Relaxed crystal structures

Ti4GaC3 (P63/mmc), relaxed in r2SCAN:
{"group": "P6_3/mmc", "cell": {"a": 3.08, "c": 23.17}, "sites": [["Ti", "4e", 0, 0, 0.1554], ["Ti", "4f", "1/3", "2/3", 0.0518], ["Ga", "2c", "1/3", "2/3", 0.25], ["C", "2a", 0, 0, 0], ["C", "4f", "1/3", "2/3", 0.6098]]}

Hf5C4N (Immm), relaxed in r2SCAN:
{"group": "Immm", "cell": {"a": 3.268, "b": 4.614, "c": 16.341}, "sites": [["Hf", "2a", 0, 0, 0], ["Hf", "4i", 0, 0, 0.2], ["Hf", "4i", 0, 0, 0.3983], ["C", "4j", 0.5, 0, 0.0986], ["C", "4j", 0.5, 0, 0.3018], ["N", "2d", 0.5, 0, 0.5]]}

Hf5C4N (C2/m), relaxed in r2SCAN:
{"group": "C2/m", "cell": {"a": 10.83, "b": 3.267, "c": 7.999, "beta": 119.47}, "sites": [["Hf", "2c", 0, 0, 0.5], ["Hf", "4i", 0.2, 0, 0.3008], ["Hf", "4i", 0.3991, 0, 0.1016], ["C", "4i", 0.2002, 0, 0.8025], ["C", "4i", 0.4001, 0, 0.6021], ["N", "2a", 0, 0, 0]]}

CaCr4C4 (I4/m), relaxed in r2SCAN:
{"group": "I4/m", "cell": {"a": 7.666, "c": 3.307}, "sites": [["Ca", "2a", 0, 0, 0], ["Cr", "8h", 0.1766, 0.3648, 0], ["C", "8h", 0.2466, 0.6008, 0]]}

CaCr4C4 (I4/m), relaxed in PBEsol:
{"group": "I4/m", "cell": {"a": 7.599, "c": 3.264}, "sites": [["Ca", "2a", 0, 0, 0], ["Cr", "8h", 0.1764, 0.3656, 0], ["C", "8h", 0.249, 0.601, 0]]}

Nb3GaC2 (P63/mmc), relaxed in r2SCAN:
{"group": "P6_3/mmc", "cell": {"a": 3.123, "c": 18.964}, "sites": [["Nb", "2a", 0, 0, 0], ["Nb", "4f", "1/3", "2/3", 0.1347], ["Ga", "2b", 0, 0, 0.25], ["C", "4f", "1/3", "2/3", 0.5696]]}

V5GaC2 (Immm), relaxed in r2SCAN:
{"group": "Immm", "cell": {"a": 3.059, "b": 5.384, "c": 10.996}, "sites": [["V", "2a", 0, 0, 0], ["V", "8l", 0, 0.2543, 0.3475], ["Ga", "2d", 0.5, 0, 0.5], ["C", "4i", 0, 0, 0.1977]]}

V5GaC2 (Amm2), relaxed in r2SCAN:
{"group": "Amm2", "cell": {"a": 13.181, "b": 2.852, "c": 5.021}, "sites": [["V", "2a", 0, 0, 0], ["V", "4c", 0.1682, 0, 0.2648], ["V", "4c", 0.34, 0, 0.9341], ["Ga", "2b", 0.5, 0, 0.2654], ["C", "4c", 0.2545, 0, 0.6011]]}
